Relaxed structures from a DFT study of these cases:
- a Si dangling bond (backed by two O and one Si) with added O near the interface of SiO2 on Si(110)
- a Si dangling bond (backed by two O and one Si) near the interface of SiO2 on Si(110)

They can include metastable forms and reference structures, such as a clean host or a free molecule. Learned potentials proposed many of the starting structures, and made any amorphous part.

A periodic cell (H5O74Si152, charge -1), relaxed in r2SCAN:
231
Lattice="10.8886 0 0 0 11.5491 0 -0.1241 0.8352 31.0585" pbc="T T T"
Si 1.541 4.119 0.516
Si 7.995 6.111 0.509
Si 1.495 0.344 0.61
Si 7.944 2.19 0.579
Si 2.89 6.076 0.644
Si 2.926 2.215 0.737
Si 1.449 7.919 0.698
Si 2.725 9.895 0.695
Si 6.664 0.226 0.804
Si 6.693 4.169 0.786
Si 6.703 8.043 0.824
Si 8.089 9.926 0.793
Si 9.509 2.225 2.408
Si 0.044 4.139 2.419
Si 9.519 6.059 2.39
Si 0.019 0.321 2.494
Si 0.002 7.97 2.567
Si 9.554 9.925 2.615
Si 5.367 0.267 2.737
Si 5.428 4.142 2.741
Si 4.08 6.052 2.675
Si 5.396 8 2.748
Si 4.009 9.901 2.674
Si 4.071 2.227 2.762
Si 8.188 2.213 4.433
Si 8.194 6.057 4.422
Si 1.302 0.3 4.502
Si 1.289 4.142 4.466
Si 2.662 6.055 4.542
Si 1.303 7.976 4.543
Si 8.182 9.914 4.547
Si 6.819 0.287 4.566
Si 2.65 2.225 4.596
Si 6.837 4.138 4.578
Si 6.828 7.983 4.581
Si 2.646 9.911 4.566
Si 10.853 0.288 6.449
Si 9.492 2.208 6.41
Si 10.846 4.138 6.419
Si 9.49 6.063 6.411
Si 5.42 0.289 6.471
Si 4.052 2.218 6.485
Si 5.431 4.137 6.476
Si 4.05 6.055 6.455
Si 5.421 7.981 6.478
Si 10.853 7.98 6.483
Si 4.048 9.91 6.468
Si 9.501 9.909 6.487
Si 8.123 2.208 8.349
Si 1.328 0.284 8.379
Si 6.758 0.282 8.405
Si 2.689 2.212 8.402
Si 1.319 4.134 8.358
Si 6.764 4.135 8.406
Si 2.69 6.055 8.387
Si 8.124 6.062 8.354
Si 1.328 7.979 8.414
Si 6.756 7.982 8.414
Si 2.692 9.906 8.407
Si 8.122 9.906 8.401
Si 5.394 0.278 10.331
Si 10.843 0.278 10.305
Si 4.033 2.207 10.331
Si 9.476 2.203 10.283
Si 5.397 4.134 10.329
Si 10.837 4.134 10.286
Si 4.033 6.058 10.324
Si 9.477 6.062 10.291
Si 5.398 7.981 10.343
Si 9.483 9.9 10.324
Si -0.037 7.98 10.353
Si 4.031 9.901 10.352
Si 2.65 2.203 12.238
Si 8.107 2.2 12.213
Si 1.299 4.138 12.222
Si 2.666 6.06 12.246
Si 8.118 6.062 12.227
Si 1.299 11.818 12.244
Si 6.752 4.136 12.251
Si 1.298 7.98 12.319
Si 6.749 7.986 12.274
Si 2.668 9.901 12.29
Si 8.126 9.897 12.252
Si 6.751 11.812 12.253
Si 4.027 2.186 14.139
Si 9.49 2.197 14.113
Si 10.826 4.133 14.146
Si 5.366 4.121 14.164
Si 4.022 6.076 14.169
Si 9.462 6.066 14.163
Si 5.373 7.992 14.203
Si 9.458 9.888 14.198
Si 5.375 11.819 14.173
Si 10.826 11.81 14.171
Si -0.054 7.979 14.287
Si 3.986 9.896 14.256
Si 1.393 4.118 15.997
Si 8.039 6.048 16.038
Si 2.693 2.166 16.059
Si 8.188 2.203 16.05
Si 6.746 4.091 16.061
Si 2.644 6.087 16.078
Si 8.04 9.901 16.083
Si 1.274 11.833 16.114
Si 6.759 11.862 16.073
Si 6.664 7.985 16.171
Si 2.62 9.884 16.23
Si 1.195 7.968 16.335
Si 0.121 4.19 17.922
Si 9.411 5.908 17.92
Si 4.035 2.18 17.987
Si 9.598 2.305 17.978
Si 5.374 4.094 17.983
Si 3.99 5.997 17.993
Si 9.336 9.951 18.028
Si 5.434 11.845 18.013
Si 5.27 7.946 18.139
Si 10.798 11.781 18.053
Si 4.005 9.995 18.18
Si 10.536 7.936 18.276
H 3.144 2.187 19.186
O 8.532 2.692 19.174
O 8.491 5.412 19.198
O 0.98 4.337 19.334
O 3.064 5.944 19.346
O 6.398 11.865 19.345
O 6.265 4.035 19.364
O 8.439 10.189 19.386
O 0.843 11.526 19.383
O 6.181 7.691 19.488
O 3.174 10.334 19.57
Si 7.831 4.039 19.763
Si 1.892 5.318 20.264
Si 7.328 10.933 20.295
Si 1.781 10.628 20.359
Si 0.212 7.901 20.626
O 1.185 9.194 20.762
O 1.044 6.528 20.887
Si 6.244 8.174 21.04
O 6.449 9.787 21.004
O 8.002 3.98 21.331
O 7.986 11.889 21.409
O 2.524 4.471 21.47
O 9.948 8.069 21.711
O 1.906 11.458 21.724
O 7.361 7.354 21.831
O 4.798 7.956 21.763
O 3.048 2.083 22.425
O 4.945 3.923 22.428
Si 3.348 3.664 22.574
O 9.302 5.928 22.602
Si 8.629 4.507 22.726
Si 8.727 7.507 22.791
Si 7.622 0.737 22.942
Si 2.056 0.933 22.964
O 6.626 1.994 22.963
O 9.795 3.469 23.148
O 8.494 9.13 23.276
Si 4.573 8.184 23.35
O 0.661 1.569 23.473
Si 6.074 3.405 23.488
O 3.359 9.211 23.639
O 8.995 1.032 23.739
O 7.323 4.403 23.709
O 6.82 11.104 23.664
H 0.422 9.556 23.77
Si 10.136 2.146 23.99
O 4.165 6.759 24.024
O 5.928 8.727 24.026
O 2.916 4.056 24.097
Si 7.268 9.626 24.17
O 2.7 11.668 24.204
O 8.373 7.082 24.499
O 0.893 9.729 24.589
Si 2.46 10.119 24.638
O 5.304 3.244 24.916
Si 3.862 3.791 25.396
O 10.135 2.532 25.573
Si 3.695 6.676 25.57
O 2.115 7.002 25.687
O 7.641 9.833 25.744
Si 8.941 6.571 25.895
O 9.13 4.944 25.992
O 10.427 7.183 26.101
O 4.016 5.207 26.173
O 2.894 9.922 26.192
O 3.177 2.684 26.337
H 6.873 12.232 26.293
O 4.501 7.823 26.369
Si 9.485 3.526 26.668
Si 6.841 10.838 26.731
Si 0.958 7.069 26.803
O 5.319 10.344 26.854
Si 4.139 9.276 26.991
O 8.05 7.024 27.207
O 8.152 2.883 27.356
O 1.342 1.278 27.619
O 1.121 5.773 27.741
Si 2.622 2.244 27.769
O 1.177 8.309 27.809
O 10.491 3.698 27.938
O 7.477 10.739 28.228
O 9.831 11.987 28.357
O 9.739 9.375 28.476
O 3.752 1.454 28.625
O 2.159 3.551 28.611
Si 0.832 4.479 28.621
Si 7.428 6.598 28.629
O 3.916 8.965 28.573
Si 7.459 3.402 28.719
O 7.356 4.997 28.675
O 5.946 2.844 28.821
O 5.926 7.193 28.813
Si 0.496 12.114 28.788
Si 0.401 9.171 28.9
Si 8.935 10.726 28.866
O 1.103 10.628 29.014
Si 4.782 8.043 29.581
Si 4.833 2.048 29.666
O 8.313 2.957 30.046
O 8.312 7.036 29.954
O 0.601 1.349 30.209
O 0.535 4.874 30.17
O 3.771 7.054 30.389
O 0.441 8.517 30.38
O 5.568 0.887 30.521
O 8.868 10.81 30.48
O 5.522 9.031 30.625
H 3.543 10.723 30.612
O 4.046 3.017 30.702
H 5.577 5.04 30.742

A periodic cell (H5O74Si152, net moment 1 μB), relaxed in r2SCAN:
231
Lattice="10.8886 0 0 0 11.5491 0 -0.1241 0.8352 31.0585" pbc="T T T"
Si 1.547 4.11 0.515
Si 8.003 6.102 0.508
Si 1.501 0.337 0.606
Si 7.952 2.18 0.577
Si 2.899 6.065 0.643
Si 2.937 2.206 0.735
Si 1.455 7.911 0.697
Si 2.733 9.886 0.691
Si 6.669 0.218 0.805
Si 6.699 4.162 0.786
Si 6.71 8.037 0.825
Si 8.099 9.918 0.792
Si 9.515 2.218 2.408
Si 0.053 4.129 2.42
Si 9.525 6.052 2.392
Si 0.029 0.311 2.495
Si 0.011 7.96 2.569
Si 9.56 9.918 2.616
Si 5.375 0.256 2.739
Si 5.438 4.131 2.741
Si 4.086 6.047 2.676
Si 4.013 9.894 2.674
Si 4.077 2.22 2.763
Si 5.405 7.991 2.752
Si 8.196 2.202 4.431
Si 8.203 6.047 4.422
Si 1.308 0.293 4.502
Si 1.294 4.136 4.466
Si 2.671 6.044 4.544
Si 1.309 7.97 4.545
Si 8.191 9.904 4.548
Si 6.824 0.281 4.568
Si 2.659 2.214 4.598
Si 6.843 4.133 4.581
Si 6.834 7.977 4.587
Si 2.655 9.9 4.569
Si 9.497 2.204 6.411
Si 10.854 4.127 6.419
Si 9.495 6.058 6.414
Si -0.027 0.277 6.45
Si 5.428 0.278 6.475
Si 4.057 2.212 6.489
Si 5.438 4.127 6.479
Si 4.055 6.05 6.46
Si 5.429 7.97 6.483
Si 10.861 7.969 6.486
Si 4.053 9.904 6.473
Si 9.506 9.905 6.491
Si 1.331 0.28 8.384
Si 6.763 0.278 8.41
Si 2.696 2.202 8.406
Si 8.132 2.197 8.352
Si 1.322 4.129 8.362
Si 6.769 4.131 8.411
Si 2.697 6.045 8.391
Si 8.133 6.051 8.357
Si 1.331 7.976 8.421
Si 6.761 7.978 8.42
Si 2.699 9.896 8.412
Si 8.13 9.895 8.406
Si 4.037 2.203 10.338
Si 9.479 2.2 10.29
Si 5.405 4.124 10.335
Si 10.845 4.124 10.291
Si 4.036 6.054 10.331
Si 9.481 6.058 10.299
Si 5.405 7.971 10.35
Si 9.485 9.898 10.333
Si -0.038 11.817 10.312
Si 5.402 11.817 10.338
Si -0.031 7.971 10.362
Si 4.033 9.899 10.361
Si 2.658 2.192 12.246
Si 8.113 2.191 12.22
Si 1.304 4.134 12.228
Si 8.124 6.054 12.233
Si 6.755 4.133 12.26
Si 2.672 6.051 12.253
Si 1.3 7.977 12.33
Si 6.751 7.984 12.285
Si 2.675 9.891 12.301
Si 8.131 9.889 12.263
Si 1.302 11.815 12.254
Si 6.753 11.811 12.264
Si 9.493 2.195 14.122
Si 4.029 2.184 14.151
Si -0.056 4.125 14.153
Si 5.372 4.113 14.174
Si 4.025 6.073 14.179
Si 9.464 6.063 14.172
Si 5.38 7.984 14.214
Si 9.461 9.885 14.211
Si -0.056 11.803 14.183
Si 5.381 11.81 14.187
Si -0.047 7.97 14.298
Si 3.988 9.893 14.271
Si 1.394 4.118 16.007
Si 8.043 6.039 16.044
Si 2.698 2.159 16.073
Si 8.195 2.197 16.06
Si 6.747 4.087 16.074
Si 2.651 6.081 16.087
Si 8.048 9.892 16.096
Si 1.276 11.831 16.125
Si 6.765 11.86 16.085
Si 6.667 7.982 16.185
Si 2.626 9.878 16.244
Si 1.196 7.966 16.35
Si 0.127 4.184 17.936
Si 9.413 5.907 17.931
Si 4.037 2.175 18.002
Si 9.6 2.301 17.991
Si 5.378 4.089 18
Si 3.991 5.994 18.007
Si 9.341 9.948 18.045
Si 5.444 11.841 18.027
Si 10.805 11.777 18.069
Si 5.277 7.941 18.156
Si 4.01 9.992 18.194
Si 10.543 7.929 18.289
H 3.143 2.175 19.197
O 8.528 2.688 19.176
O 8.492 5.407 19.201
O 0.985 4.335 19.343
O 6.268 4.034 19.377
O 3.062 5.942 19.354
O 8.442 10.183 19.396
O 0.855 11.524 19.391
O 6.409 11.863 19.353
O 6.187 7.689 19.499
O 3.182 10.334 19.58
Si 7.835 4.036 19.778
Si 1.897 5.313 20.281
Si 7.334 10.93 20.311
Si 1.789 10.626 20.374
Si 0.219 7.898 20.646
O 1.193 9.189 20.762
O 1.046 6.523 20.898
O 6.448 9.785 21.009
Si 6.246 8.171 21.056
O 8.019 3.976 21.341
O 7.996 11.887 21.418
O 2.533 4.463 21.478
O 9.949 8.073 21.718
O 1.913 11.455 21.735
O 7.366 7.351 21.84
O 4.798 7.954 21.771
O 3.061 2.077 22.432
O 4.955 3.922 22.435
Si 3.36 3.658 22.586
O 9.311 5.93 22.605
Si 8.64 4.507 22.739
Si 8.729 7.506 22.805
Si 7.632 0.738 22.953
Si 2.067 0.931 22.976
O 6.638 1.997 22.967
O 9.806 3.47 23.16
O 8.495 9.128 23.285
Si 4.573 8.182 23.36
O 0.671 1.57 23.478
Si 6.083 3.405 23.497
O 3.353 9.202 23.647
O 9.007 1.031 23.745
O 7.331 4.406 23.715
O 6.827 11.107 23.672
H 0.403 9.578 23.797
Si 10.148 2.144 23.998
O 4.175 6.754 24.033
O 5.928 8.732 24.029
O 2.925 4.051 24.106
Si 7.269 9.627 24.179
O 2.706 11.662 24.214
O 8.38 7.078 24.506
O 0.891 9.73 24.61
Si 2.459 10.114 24.65
O 5.314 3.241 24.924
Si 3.872 3.788 25.405
O 10.149 2.526 25.582
Si 3.705 6.671 25.579
O 2.125 6.997 25.693
O 7.641 9.831 25.754
Si 8.949 6.564 25.9
O 9.136 4.938 25.995
O 10.435 7.174 26.11
O 4.026 5.203 26.183
O 2.897 9.915 26.202
O 3.187 2.68 26.346
H 6.877 12.232 26.305
O 4.51 7.819 26.378
Si 9.494 3.521 26.672
Si 6.842 10.837 26.74
Si 0.968 7.062 26.808
O 5.32 10.345 26.867
Si 4.143 9.273 26.998
O 8.057 7.016 27.213
O 8.161 2.878 27.359
O 1.35 1.268 27.623
Si 2.629 2.236 27.773
O 1.136 5.769 27.751
O 1.185 8.303 27.815
O 10.497 3.695 27.945
O 7.479 10.735 28.238
O 9.837 11.98 28.358
O 9.743 9.367 28.483
O 3.756 1.444 28.633
O 2.165 3.539 28.622
Si 0.841 4.471 28.623
Si 7.435 6.59 28.631
O 3.92 8.959 28.581
Si 7.469 3.394 28.72
O 7.362 4.989 28.691
O 5.958 2.832 28.829
O 5.936 7.186 28.823
Si 0.502 12.106 28.789
Si 0.405 9.163 28.902
Si 8.94 10.72 28.867
O 1.107 10.62 29.028
Si 4.788 8.035 29.582
Si 4.842 2.037 29.667
O 8.323 2.949 30.05
O 8.321 7.03 29.959
O 0.604 1.341 30.212
O 0.54 4.864 30.176
O 3.779 7.043 30.394
O 0.446 8.505 30.385
O 5.572 0.874 30.527
O 8.878 10.809 30.483
O 5.523 9.021 30.636
H 3.556 10.718 30.613
O 4.061 3.008 30.709
H 5.579 5.03 30.746

A periodic cell (H5O74Si152, charge -1), relaxed in r2SCAN:
231
Lattice="10.8886 0 0 0 11.5491 0 -0.1241 0.8352 31.0585" pbc="T T T"
Si 1.523 4.135 0.514
Si 1.49 0.356 0.633
Si 7.925 2.166 0.607
Si 2.892 6.085 0.634
Si 7.954 6.096 0.721
Si 1.442 7.919 0.68
Si 2.71 9.9 0.704
Si 6.617 0.224 0.819
Si 2.908 2.235 0.754
Si 8.056 9.936 0.822
Si 6.669 4.141 0.86
Si 6.678 8.053 0.908
Si 9.5 2.224 2.424
Si 0.038 4.139 2.433
Si 0.012 0.325 2.513
Si 9.523 6.058 2.498
Si -0.007 7.981 2.558
Si 9.542 9.934 2.624
Si 4.068 6.049 2.677
Si 3.979 9.907 2.694
Si 5.339 0.268 2.755
Si 4.042 2.224 2.786
Si 5.398 4.127 2.791
Si 5.358 8.011 2.8
Si 8.181 2.213 4.444
Si 1.285 0.301 4.521
Si 1.281 4.14 4.475
Si 2.648 6.057 4.538
Si 8.181 6.058 4.485
Si 1.295 7.982 4.534
Si 6.81 0.289 4.568
Si 2.631 2.222 4.619
Si 6.83 4.135 4.605
Si 6.82 7.988 4.607
Si 2.627 9.918 4.584
Si 8.174 9.918 4.555
Si 9.487 2.209 6.417
Si 10.839 4.138 6.424
Si 4.047 6.056 6.445
Si 9.489 6.064 6.446
Si 5.418 0.291 6.474
Si 10.843 0.29 6.461
Si 4.05 2.217 6.492
Si 5.423 4.137 6.489
Si 5.415 7.984 6.49
Si 10.848 7.983 6.473
Si 4.047 9.914 6.471
Si 9.496 9.911 6.49
Si 1.331 0.285 8.379
Si 6.762 0.284 8.4
Si 2.69 2.212 8.404
Si 8.123 2.21 8.351
Si 1.323 4.134 8.352
Si 6.766 4.136 8.408
Si 2.691 6.057 8.37
Si 8.123 6.064 8.372
Si 1.333 7.983 8.391
Si 6.759 7.984 8.414
Si 2.694 9.91 8.403
Si 8.121 9.908 8.399
Si -0.037 0.28 10.3
Si 5.401 0.282 10.321
Si 4.042 2.208 10.325
Si 9.487 2.204 10.275
Si 5.403 4.135 10.321
Si 10.846 4.134 10.276
Si 4.042 6.058 10.297
Si 9.489 6.063 10.291
Si -0.029 7.983 10.322
Si 5.403 7.984 10.332
Si 4.042 9.906 10.339
Si 9.494 9.903 10.311
Si 2.667 2.203 12.23
Si 8.12 2.2 12.199
Si 1.314 4.135 12.204
Si 6.769 4.134 12.229
Si 2.679 6.058 12.21
Si 8.131 6.063 12.219
Si 6.766 7.99 12.249
Si 8.139 9.903 12.235
Si 1.316 11.821 12.232
Si 6.768 11.816 12.232
Si 1.321 7.984 12.266
Si 2.685 9.907 12.272
Si 4.05 2.182 14.126
Si 9.501 2.193 14.099
Si -0.053 4.124 14.12
Si 5.392 4.115 14.136
Si 4.056 6.07 14.113
Si 9.487 6.068 14.142
Si -0.036 7.988 14.206
Si 5.394 7.996 14.166
Si 4.017 9.91 14.228
Si 9.481 9.899 14.172
Si -0.043 11.821 14.153
Si 5.408 11.824 14.155
Si 8.22 2.196 16.049
Si 1.411 4.1 15.957
Si 6.792 4.085 16.018
Si 8.075 6.044 16.021
Si 2.655 6.065 15.984
Si 2.73 2.163 16.055
Si 6.7 7.992 16.116
Si 8.077 9.903 16.065
Si 1.277 11.852 16.104
Si 6.784 11.858 16.062
Si 1.265 7.981 16.19
Si 2.644 9.924 16.188
Si 5.433 4.118 17.926
Si 0.186 4.165 17.907
Si 9.485 5.898 17.877
Si 4.025 5.995 17.857
Si 4.091 2.203 17.98
Si 9.619 2.315 17.992
Si 5.226 7.979 18
Si 9.369 9.934 18.017
Si 5.479 11.858 18.019
Si 10.652 7.928 18.069
Si 10.806 11.784 18.058
Si 3.999 10.033 18.153
H 3.208 2.223 19.183
O 8.579 2.747 19.198
O 8.588 5.463 19.195
O 3.15 5.931 19.239
O 6.323 4.125 19.31
O 1.089 4.283 19.298
O 6.488 11.877 19.32
O 6.068 7.684 19.373
O 8.463 10.119 19.378
O 0.855 11.524 19.385
O 3.167 10.317 19.561
Si 7.877 4.11 19.753
Si 2.046 5.257 20.195
Si 0.387 7.804 20.322
Si 7.356 10.895 20.286
Si 1.774 10.605 20.359
O 1.164 9.159 20.73
O 1.19 6.48 20.808
Si 6.151 8.168 20.911
O 6.383 9.768 20.904
O 9.868 7.78 21.079
O 8 4.093 21.329
O 2.765 4.44 21.371
O 7.346 7.304 21.538
O 8.018 11.755 21.463
O 4.784 7.898 21.732
O 1.834 11.373 21.763
Si 8.799 7.425 22.237
O 3.024 2 22.283
O 5.095 3.592 22.427
Si 3.473 3.534 22.494
Si 8.614 4.436 22.779
O 9.134 5.956 22.842
Si 2.063 0.897 22.958
O 9.881 3.476 23.064
Si 7.75 11.939 23.081
O 6.606 1.553 23.23
Si 4.656 8.118 23.344
O 8.815 8.665 23.253
O 0.734 1.605 23.538
Si 6.13 3.048 23.578
O 9.113 0.998 23.716
O 3.518 9.228 23.655
O 7.39 4.051 23.77
H 0.545 9.482 23.78
O 7.325 10.583 23.752
O 6.067 8.525 23.941
Si 10.175 2.168 23.979
O 3.008 3.959 23.993
O 4.122 6.717 23.986
O 2.77 11.665 24.181
Si 7.606 8.946 24.392
O 1.019 9.69 24.587
Si 2.579 10.113 24.635
O 5.302 3.082 24.977
O 7.892 7.308 25.04
Si 3.865 3.715 25.356
O 10.08 2.646 25.536
Si 3.676 6.624 25.538
O 2.101 6.966 25.674
O 7.902 9.611 25.894
O 9.003 5.032 26.026
O 10.402 7.198 25.993
O 4 5.143 26.108
Si 8.863 6.671 26.109
H 7.06 12.073 26.096
O 2.998 9.926 26.191
O 3.091 2.667 26.295
O 4.504 7.739 26.361
Si 6.999 10.715 26.637
Si 9.421 3.608 26.659
O 5.468 10.219 26.691
Si 0.916 7.12 26.753
Si 4.245 9.23 26.946
O 8.123 2.923 27.374
O 1.29 1.327 27.642
O 8.352 7.049 27.61
O 1.139 8.402 27.711
Si 2.574 2.289 27.757
O 1.04 5.881 27.779
O 10.453 3.774 27.913
O 7.469 10.79 28.21
O 9.807 12.028 28.404
O 4.04 8.986 28.543
O 9.73 9.42 28.512
O 3.711 1.513 28.621
O 2.131 3.628 28.558
Si 0.793 4.544 28.606
O 5.932 2.857 28.844
Si 7.454 3.392 28.764
O 7.373 4.987 28.828
Si 0.473 12.148 28.817
Si 7.515 6.582 28.871
O 6.013 7.201 28.928
Si 0.402 9.209 28.871
Si 8.906 10.76 28.887
O 1.099 10.667 29.027
Si 4.825 8.06 29.61
Si 4.799 2.075 29.673
O 8.299 2.896 30.08
O 0.591 1.377 30.24
O 0.513 4.883 30.174
O 8.357 6.994 30.211
O 0.497 8.505 30.328
O 3.76 7.085 30.372
O 5.515 0.906 30.538
O 8.814 10.824 30.501
H 3.535 10.728 30.626
O 4.017 3.05 30.709
O 5.513 9.039 30.698
H 5.563 5.08 30.811

A periodic cell (H5O74Si152, charge -1), relaxed in HSE06:
231
Lattice="10.8886 0 0 0 11.5491 0 -0.1241 0.8352 31.0585" pbc="T T T"
Si 1.52 4.122 0.536
Si 7.923 2.166 0.644
Si 1.496 0.349 0.67
Si 2.884 6.077 0.656
Si 7.945 6.094 0.747
Si 1.44 7.914 0.703
Si 2.709 9.893 0.741
Si 6.608 0.227 0.846
Si 2.911 2.229 0.785
Si 8.041 9.935 0.837
Si 6.666 4.138 0.891
Si 6.667 8.049 0.928
Si 0.004 0.32 2.535
Si 9.496 2.22 2.453
Si 0.03 4.134 2.45
Si 9.518 6.054 2.518
Si 10.874 7.977 2.575
Si 9.535 9.93 2.634
Si 4.062 6.044 2.697
Si 3.975 9.903 2.726
Si 5.333 0.264 2.782
Si 4.044 2.222 2.812
Si 5.394 4.127 2.818
Si 5.35 8.006 2.82
Si 1.279 0.297 4.537
Si 8.175 2.21 4.463
Si 1.274 4.138 4.488
Si 8.177 6.055 4.5
Si 1.288 7.978 4.547
Si 6.808 0.284 4.586
Si 2.623 2.219 4.633
Si 6.828 4.133 4.625
Si 2.639 6.054 4.552
Si 6.816 7.984 4.62
Si 2.618 9.914 4.605
Si 8.169 9.913 4.565
Si 9.482 2.207 6.429
Si 10.832 4.136 6.433
Si 5.411 0.288 6.483
Si 10.835 0.287 6.471
Si 4.044 2.214 6.5
Si 5.415 4.135 6.5
Si 4.042 6.054 6.453
Si 9.484 6.062 6.456
Si 5.408 7.981 6.499
Si 10.841 7.98 6.483
Si 4.042 9.91 6.483
Si 9.491 9.907 6.497
Si 1.326 0.283 8.383
Si 6.756 0.282 8.404
Si 2.682 2.21 8.406
Si 8.115 2.208 8.355
Si 1.319 4.132 8.354
Si 6.759 4.134 8.413
Si 2.684 6.055 8.374
Si 8.114 6.061 8.375
Si 1.328 7.981 8.395
Si 6.753 7.982 8.419
Si 2.687 9.907 8.409
Si 8.113 9.905 8.402
Si 5.393 0.279 10.319
Si 10.843 0.278 10.297
Si 4.036 2.206 10.322
Si 9.481 2.203 10.273
Si 5.394 4.133 10.319
Si 10.838 4.133 10.274
Si 4.036 6.057 10.296
Si 9.483 6.061 10.288
Si -0.036 7.982 10.32
Si 5.395 7.982 10.332
Si 4.036 9.904 10.339
Si 9.488 9.901 10.308
Si 2.656 2.201 12.22
Si 8.11 2.2 12.19
Si 1.307 4.135 12.197
Si 6.762 4.134 12.221
Si 2.671 6.057 12.204
Si 8.123 6.062 12.209
Si 6.76 7.989 12.244
Si 8.131 9.901 12.228
Si 1.309 11.818 12.223
Si 6.762 11.815 12.225
Si 1.314 7.984 12.259
Si 2.677 9.905 12.265
Si 4.043 2.181 14.108
Si 9.496 2.192 14.082
Si 5.38 4.115 14.12
Si 10.827 4.125 14.107
Si 4.048 6.071 14.103
Si 9.481 6.069 14.125
Si -0.053 11.819 14.139
Si 5.399 11.823 14.141
Si -0.043 7.988 14.194
Si 5.386 7.996 14.157
Si 4.01 9.909 14.217
Si 9.473 9.896 14.16
Si 1.408 4.099 15.935
Si 2.723 2.162 16.031
Si 8.213 2.195 16.026
Si 6.79 4.083 15.988
Si 8.063 6.046 15.994
Si 2.645 6.066 15.971
Si 8.064 9.902 16.048
Si 6.776 11.858 16.043
Si 6.688 7.992 16.108
Si 1.272 11.851 16.082
Si 1.253 7.981 16.178
Si 2.632 9.923 16.168
Si 9.476 5.895 17.843
Si 4.022 5.984 17.839
Si 4.088 2.205 17.948
Si 5.436 4.113 17.892
Si 0.18 4.167 17.882
Si 9.618 2.316 17.96
Si 10.631 7.929 18.05
Si 5.205 7.98 17.989
Si 9.357 9.942 17.996
Si 10.8 11.787 18.032
Si 5.468 11.859 17.996
Si 3.982 10.039 18.132
H 3.208 2.232 19.15
O 8.584 2.741 19.168
O 8.579 5.451 19.153
O 3.162 5.886 19.224
O 6.325 4.108 19.272
O 1.073 4.287 19.276
O 6.472 11.88 19.296
O 6.028 7.689 19.368
O 8.455 10.142 19.354
O 0.84 11.536 19.362
O 3.148 10.333 19.533
Si 7.876 4.1 19.716
Si 2.037 5.248 20.175
Si 0.379 7.805 20.299
Si 1.756 10.614 20.333
Si 7.343 10.906 20.262
O 1.153 9.164 20.686
O 1.201 6.49 20.766
Si 6.141 8.181 20.9
O 6.37 9.778 20.871
O 9.878 7.769 21.083
O 8.005 4.088 21.29
O 2.727 4.432 21.367
O 7.997 11.758 21.448
O 7.35 7.331 21.508
O 4.793 7.912 21.746
O 1.802 11.369 21.744
Si 8.793 7.425 22.225
O 2.97 1.995 22.274
O 5.054 3.563 22.405
Si 3.434 3.522 22.484
Si 8.588 4.428 22.749
O 9.095 5.949 22.825
Si 2.017 0.887 22.945
O 9.852 3.477 23.059
Si 7.725 11.931 23.064
O 6.569 1.532 23.21
O 8.816 8.651 23.253
Si 4.665 8.129 23.355
O 0.688 1.589 23.528
Si 6.098 3.028 23.548
O 9.071 1.009 23.712
O 7.353 4.036 23.72
O 3.548 9.257 23.664
O 7.323 10.568 23.728
H 0.557 9.47 23.802
Si 10.14 2.171 23.975
O 2.991 3.949 23.988
O 4.1 6.738 23.99
O 6.08 8.505 23.957
O 2.725 11.661 24.17
Si 7.616 8.943 24.393
O 1.044 9.641 24.607
Si 2.588 10.112 24.643
O 5.285 3.07 24.954
O 7.913 7.324 25.064
Si 3.857 3.708 25.343
O 10.049 2.652 25.531
Si 3.668 6.621 25.542
O 2.094 6.945 25.704
O 7.915 9.635 25.879
O 8.963 5.027 26.045
O 10.403 7.16 26.045
O 4.006 5.136 26.086
Si 8.856 6.666 26.14
H 7.017 12.072 26.082
O 3.026 9.937 26.194
O 3.092 2.668 26.297
O 4.494 7.728 26.372
Si 7.004 10.719 26.635
Si 9.416 3.612 26.67
O 5.49 10.187 26.73
Si 0.921 7.116 26.791
Si 4.252 9.218 26.961
O 8.143 2.922 27.42
O 8.332 7.046 27.634
O 1.314 1.323 27.673
O 1.134 8.418 27.72
Si 2.59 2.295 27.764
O 1.067 5.909 27.847
O 10.479 3.8 27.89
O 7.5 10.82 28.194
O 9.834 12.034 28.443
O 9.741 9.433 28.545
O 3.737 1.533 28.623
O 2.143 3.633 28.557
Si 0.809 4.546 28.621
O 4.039 8.965 28.556
Si 7.47 3.393 28.806
Si 0.499 12.146 28.849
O 5.95 2.861 28.889
O 7.383 4.984 28.867
Si 7.507 6.577 28.9
Si 0.411 9.215 28.894
Si 8.917 10.774 28.904
O 6.001 7.179 28.958
O 1.116 10.665 29.058
Si 4.817 8.045 29.631
Si 4.804 2.083 29.697
O 8.309 2.904 30.124
O 0.522 4.848 30.195
O 8.344 6.995 30.239
O 0.619 1.369 30.271
O 0.51 8.508 30.347
O 3.751 7.081 30.4
O 8.783 10.832 30.512
O 5.507 0.914 30.569
O 4.007 3.047 30.73
O 5.507 9.024 30.715
H 3.538 10.725 30.668
H 5.561 5.07 30.843
